Relaxed structures: Pnma K2SO4(100) on P42/mnm SnO2(101)

1 cell of K2SO4(100) on 2 of SnO2(101), with [010] along [10-1]; the film is strained by +1.0% and −4.2% in the plane and +1.7% along its normal. The learned potential PET-MAD placed the film on the substrate, for up to three pairs of terminations. DFT then relaxed up to 6 Å on each side of the interface, with the rest of the substrate held and the rest of the film rigid, and the same atoms of each slab alone.

The interface (20 K, 96 O, 10 S and 28 Sn atoms), relaxed in r2SCAN+rVV10:
154
Lattice="0 5.7317 0 -9.5039 0 0 0 0 51.2" pbc="T T F"
O -8.627 0.989 6.717
O -3.876 0.989 6.717
O -8.009 3.851 6.716
O -3.257 3.851 6.716
Sn -7.309 2.227 7.589
Sn -2.557 2.227 7.589
Sn -9.322 5.092 7.59
Sn -4.57 5.092 7.59
O -6.218 0.513 8.288
O -1.466 0.513 8.288
O -5.663 3.379 8.29
O -0.911 3.379 8.29
O -8.049 2.027 9.471
O -3.297 2.027 9.471
O -8.584 4.892 9.472
O -3.832 4.892 9.472
Sn -7.097 0.357 10.197
Sn -2.345 0.357 10.197
Sn -4.784 3.222 10.197
Sn -0.032 3.222 10.197
O -5.679 1.568 11.018
O -0.927 1.568 11.018
O -6.204 4.433 11.016
O -1.452 4.433 11.016
O -8.052 0.232 12.045
O -3.3 0.232 12.045
O -8.58 3.098 12.045
O -3.828 3.098 12.045
Sn -4.752 1.436 12.857
Sn 0 1.436 12.857
Sn -7.128 4.302 12.857
Sn -2.376 4.302 12.857
O -6.204 2.64 13.669
O -1.452 2.64 13.669
O -5.676 5.506 13.669
O -0.923 5.506 13.669
O -8.58 1.306 14.702
O -3.828 1.306 14.702
O -8.052 4.172 14.702
O -3.3 4.172 14.702
Sn -7.128 2.51 15.514
Sn -2.376 2.51 15.514
Sn -4.752 5.376 15.514
Sn 0 5.376 15.514
O -6.204 0.848 16.326
O -1.452 0.848 16.326
O -5.676 3.714 16.326
O -0.923 3.714 16.326
O -8.052 2.38 17.359
O -3.3 2.38 17.359
O -8.58 5.246 17.359
O -3.828 5.246 17.359
Sn -7.128 0.718 18.171
Sn -2.376 0.718 18.171
Sn -4.752 3.584 18.171
Sn 0 3.584 18.171
O -5.676 1.922 18.983
O -0.923 1.922 18.983
O -6.204 4.788 18.983
O -1.452 4.788 18.983
O -8.084 0.564 19.999
O -3.28 0.612 20.021
O -8.585 3.42 20.022
O -3.812 3.489 20.003
Sn -4.71 1.838 20.799
Sn -7.198 4.641 20.818
Sn -2.369 4.7 20.841
Sn -9.479 1.757 20.857
O -5.739 0.177 21.472
O -1.459 2.986 21.526
O -6.167 3.037 21.599
O -0.893 0.117 21.679
O -3.848 1.614 22.679
O -3.349 4.5 22.689
O -8.561 1.665 22.77
O -8.008 4.514 22.771
Sn -5.013 5.645 23.29
Sn -2.236 2.766 23.355
Sn -6.935 2.808 23.473
Sn -0.066 5.687 23.634
O -6.14 1.2 24.302
O -1.505 1.236 24.319
O -5.625 4.091 24.341
O -1.053 4.056 24.299
O -8.665 0.122 25.509
K -2.968 5.335 25.59
K -6.024 5.472 26.877
S -9.052 5.462 26.956
O -3.704 1.345 27.149
K -1.106 2.537 27.079
O -1.007 5.421 27.108
O -5.754 2.633 27.152
O -8.45 4.156 27.229
O -3.602 3.736 27.306
S -4.397 2.543 27.705
O -8.487 0.785 27.802
O -4.426 2.449 29.175
K -3.184 5.485 29.269
K -7.135 2.607 29.356
O -5.997 5.439 29.594
K -9.053 5.485 30.625
O -1.809 1.373 30.769
O -9.257 2.63 30.83
O -1.851 3.811 30.776
S -5.935 5.451 31.074
S -1.165 2.602 31.288
O -6.628 0.93 31.591
O -6.597 4.233 31.595
O -4.532 5.449 31.558
K -4.313 2.58 31.789
O -1.236 2.592 32.77
K -2.305 5.437 32.959
K -8.02 2.596 33.166
O -9.087 5.439 33.355
K -6.014 5.455 34.334
O -3.702 1.376 34.525
O -3.73 3.806 34.532
O -5.795 2.593 34.569
S -9.143 5.449 34.829
S -4.391 2.585 35.045
O -8.476 0.935 35.343
O -8.457 4.238 35.349
O -1.042 5.462 35.308
K -1.264 2.591 35.542
O -4.332 2.574 36.52
K -3.268 5.468 36.708
K -7.057 2.57 36.918
O -5.987 5.456 37.105
K -9.066 5.449 38.087
O -1.843 1.368 38.281
O -9.284 2.586 38.317
O -1.877 3.797 38.283
S -5.934 5.452 38.58
S -1.184 2.588 38.799
O -6.622 0.928 39.106
O -6.615 4.237 39.099
O -4.533 5.456 39.066
K -4.311 2.586 39.292
O -1.235 2.589 40.278
K -2.263 5.451 40.557
K -8.069 2.587 40.728
O -8.964 5.449 41.084
K -5.987 5.451 41.691
O -3.811 1.383 41.927
O -3.81 3.795 41.946
O -5.893 2.589 42.098
S -4.456 2.585 42.501
S -9.104 5.453 42.565
K -1.443 2.588 43.017
O -1.02 5.453 42.958
O -8.435 0.942 43.099
O -8.429 4.24 43.108
O -4.357 2.575 43.977
K -6.99 2.582 44.454

The strained slab of Pnma K2SO4(100) alone (20 K, 40 O and 10 S atoms), relaxed in r2SCAN+rVV10:
70
Lattice="0 5.7317 0 -9.5039 0 0 0 0 33.6" pbc="T T F"
K -2.237 5.46 7.307
O -9.11 5.453 7.774
O -3.669 1.384 8.629
O -3.677 3.817 8.637
K -6.169 5.461 8.741
O -5.765 2.593 8.801
S -4.34 2.596 9.178
S -9.196 5.46 9.248
O -1.129 5.462 9.656
O -8.549 0.937 9.805
O -8.55 4.256 9.816
K -1.218 2.595 10.042
O -4.187 2.592 10.659
K -3.306 5.462 11.01
K -7.008 2.594 11.184
O -5.973 5.464 11.462
K -9.056 5.46 12.452
O -1.857 1.379 12.644
O -1.86 3.803 12.633
O -9.277 2.595 12.674
S -5.924 5.462 12.942
S -1.175 2.594 13.159
O -4.52 5.458 13.424
O -6.616 0.939 13.456
O -6.585 4.242 13.46
K -4.301 2.59 13.654
O -1.224 2.601 14.635
K -2.293 5.446 14.824
K -8.008 2.605 15.031
O -9.075 5.448 15.22
K -6.002 5.464 16.2
O -3.69 1.385 16.39
O -5.783 2.602 16.434
O -3.718 3.815 16.397
S -9.131 5.458 16.694
S -4.379 2.594 16.911
O -8.464 0.944 17.208
O -8.444 4.247 17.214
O -1.03 5.471 17.173
K -1.252 2.6 17.407
O -4.32 2.583 18.385
K -3.256 5.478 18.573
K -7.045 2.579 18.784
O -5.975 5.465 18.971
K -9.054 5.458 19.952
O -1.831 1.377 20.146
O -1.865 3.806 20.149
O -9.272 2.596 20.182
S -5.922 5.461 20.445
S -1.172 2.598 20.664
O -4.521 5.465 20.932
O -6.609 0.938 20.971
O -6.603 4.246 20.965
K -4.3 2.595 21.157
O -1.223 2.598 22.143
K -2.251 5.46 22.422
K -8.057 2.596 22.593
O -8.953 5.458 22.949
K -5.975 5.46 23.557
O -3.8 1.392 23.792
O -3.798 3.804 23.811
O -5.881 2.598 23.963
S -4.444 2.594 24.366
S -9.092 5.463 24.431
O -1.008 5.462 24.823
K -1.431 2.597 24.883
O -8.423 0.951 24.965
O -8.417 4.25 24.973
O -4.345 2.584 25.843
K -6.978 2.591 26.32

The interface (20 K, 96 O, 10 S and 28 Sn atoms), relaxed in r2SCAN+rVV10:
154
Lattice="0 5.7317 0 -9.5039 0 0 0 0 50.4" pbc="T T F"
O -8.627 0.989 6.585
O -3.876 0.989 6.585
O -8.009 3.851 6.584
O -3.257 3.851 6.584
Sn -7.309 2.227 7.457
Sn -2.557 2.227 7.457
Sn -9.322 5.092 7.458
Sn -4.57 5.092 7.458
O -6.218 0.513 8.156
O -1.466 0.513 8.156
O -5.663 3.379 8.158
O -0.911 3.379 8.158
O -8.049 2.027 9.339
O -3.297 2.027 9.339
O -8.584 4.892 9.34
O -3.832 4.892 9.34
Sn -7.097 0.357 10.064
Sn -2.345 0.357 10.064
Sn -4.784 3.222 10.065
Sn -0.032 3.222 10.065
O -5.679 1.568 10.885
O -0.927 1.568 10.885
O -6.204 4.433 10.884
O -1.452 4.433 10.884
O -8.052 0.232 11.913
O -3.3 0.232 11.913
O -8.58 3.098 11.913
O -3.828 3.098 11.913
Sn -4.752 1.436 12.725
Sn 0 1.436 12.725
Sn -7.128 4.302 12.725
Sn -2.376 4.302 12.725
O -6.204 2.64 13.537
O -1.452 2.64 13.537
O -5.676 5.506 13.537
O -0.923 5.506 13.537
O -8.58 1.306 14.57
O -3.828 1.306 14.57
O -8.052 4.172 14.57
O -3.3 4.172 14.57
Sn -7.128 2.51 15.382
Sn -2.376 2.51 15.382
Sn -4.752 5.376 15.382
Sn 0 5.376 15.382
O -6.204 0.848 16.194
O -1.452 0.848 16.194
O -5.676 3.714 16.194
O -0.923 3.714 16.194
O -8.052 2.38 17.227
O -3.3 2.38 17.227
O -8.58 5.246 17.227
O -3.828 5.246 17.227
Sn -7.128 0.718 18.039
Sn -2.376 0.718 18.039
Sn -4.752 3.584 18.039
Sn 0 3.584 18.039
O -5.676 1.922 18.851
O -0.923 1.922 18.851
O -6.204 4.788 18.851
O -1.452 4.788 18.851
O -8.076 0.583 19.869
O -3.28 0.586 19.894
O -8.591 3.447 19.891
O -3.811 3.469 19.874
Sn -9.494 1.8 20.717
Sn -4.696 1.818 20.68
Sn -7.173 4.652 20.675
Sn -2.378 4.651 20.718
O -5.712 0.164 21.362
O -0.889 0.105 21.451
O -6.146 3.04 21.464
O -1.478 2.975 21.495
O -8.499 1.631 22.572
O -3.832 1.609 22.581
O -7.997 4.5 22.609
O -3.315 4.522 22.617
Sn -4.987 5.652 23.194
Sn -6.912 2.799 23.339
Sn -0.069 5.654 23.3
Sn -2.295 2.793 23.407
O -1.287 1.244 24.148
O -6.183 1.173 24.182
O -5.673 4.115 24.212
O -0.931 4.091 24.159
O -3.313 2.749 25.351
K -2.701 5.475 25.591
K -0.64 2.646 26.572
O -8.058 1.004 26.746
O -8.041 4.312 26.689
O -5.33 2.634 26.757
S -3.877 2.678 26.782
K -5.698 5.535 26.905
O -0.626 5.512 26.88
S -8.699 5.508 27.271
O -3.322 1.461 27.405
O -3.393 3.878 27.493
O -8.581 5.471 28.745
K -7.422 2.671 28.811
K -1.827 5.528 29.155
O -0.717 2.656 29.26
K -3.791 2.661 30.268
O -6.079 1.004 30.428
O -6.063 4.3 30.439
O -3.99 5.533 30.498
S -0.653 2.658 30.739
S -5.402 5.524 30.951
O -8.757 2.654 31.222
O -1.317 1.438 31.258
O -1.349 3.867 31.254
K -8.537 5.517 31.452
O -5.461 5.529 32.434
K -6.529 2.642 32.622
K -2.741 5.533 32.83
O -3.808 2.644 33.018
K -0.735 2.66 33.998
O -7.955 1.011 34.195
O -7.926 4.313 34.188
O -0.516 5.529 34.232
S -3.864 2.654 34.492
S -8.616 5.522 34.709
O -3.177 1.443 35.012
O -5.267 2.667 34.971
O -3.197 3.872 35.007
K -5.489 5.528 35.206
O -8.557 5.511 36.183
K -7.493 2.673 36.371
K -1.778 5.507 36.582
O -0.708 2.661 36.769
K -3.787 2.654 37.751
O -6.102 1.002 37.947
O -6.068 4.305 37.944
O -4.005 5.523 37.98
S -0.655 2.657 38.243
S -5.406 5.526 38.463
O -8.757 2.663 38.719
O -1.329 1.441 38.771
O -1.339 3.865 38.777
K -8.519 5.523 38.954
O -5.469 5.528 39.938
K -6.544 2.658 40.105
K -2.735 5.526 40.443
O -3.904 2.648 40.567
K -0.925 2.659 41.435
O -8.101 1.013 41.597
O -8.095 4.307 41.593
S -3.944 2.656 42.061
O -0.595 5.521 42.18
S -8.634 5.524 42.27
O -5.372 2.658 42.522
O -3.273 3.875 42.548
O -3.271 1.443 42.56
K -5.436 5.524 42.588
K -7.664 2.657 43.721
O -8.144 5.523 43.678

The strained slab of Pnma K2SO4(100) alone (20 K, 40 O and 10 S atoms), relaxed in r2SCAN+rVV10:
70
Lattice="0 5.7317 0 -9.5039 0 0 0 0 32" pbc="T T F"
O -3.372 2.656 6.932
K -2.89 5.521 6.886
K -0.674 2.655 8.018
O -8.027 1.007 8.072
O -8.025 4.305 8.064
O -0.62 5.521 8.093
S -3.877 2.656 8.334
O -5.343 2.653 8.412
S -8.697 5.52 8.56
O -3.347 1.437 9.015
O -3.35 3.877 9.014
K -5.663 5.523 9.168
O -8.661 5.516 10.052
K -7.481 2.658 10.169
K -1.8 5.522 10.498
O -0.716 2.658 10.662
K -3.77 2.655 11.651
O -6.084 0.998 11.819
O -6.078 4.305 11.828
O -3.999 5.523 11.888
S -0.658 2.657 12.139
S -5.404 5.521 12.355
O -8.76 2.653 12.621
O -1.321 1.437 12.657
O -1.353 3.866 12.653
K -8.541 5.516 12.851
O -5.465 5.528 13.832
K -6.533 2.641 14.021
K -2.744 5.532 14.229
O -3.812 2.643 14.417
K -0.739 2.659 15.397
O -7.958 1.01 15.594
O -7.93 4.312 15.587
O -0.52 5.528 15.631
S -3.868 2.653 15.891
S -8.62 5.521 16.108
O -3.181 1.442 16.411
O -5.271 2.666 16.37
O -3.2 3.87 16.406
K -5.492 5.527 16.605
O -8.561 5.51 17.582
K -7.496 2.672 17.77
K -1.781 5.505 17.981
O -0.712 2.66 18.168
K -3.791 2.652 19.15
O -6.106 1.001 19.346
O -6.072 4.304 19.343
O -4.008 5.522 19.379
S -0.659 2.656 19.642
S -5.409 5.524 19.862
O -8.76 2.661 20.118
O -1.332 1.44 20.17
O -1.342 3.864 20.176
K -8.522 5.521 20.353
O -5.472 5.527 21.337
K -6.547 2.657 21.504
K -2.738 5.524 21.842
O -3.907 2.647 21.966
K -0.928 2.658 22.834
O -8.104 1.012 22.996
O -8.098 4.306 22.992
S -3.947 2.655 23.46
O -0.599 5.519 23.579
S -8.637 5.522 23.669
O -5.375 2.656 23.922
O -3.277 3.874 23.947
O -3.275 1.442 23.959
K -5.44 5.523 23.987
K -7.668 2.656 25.12
O -8.148 5.521 25.078
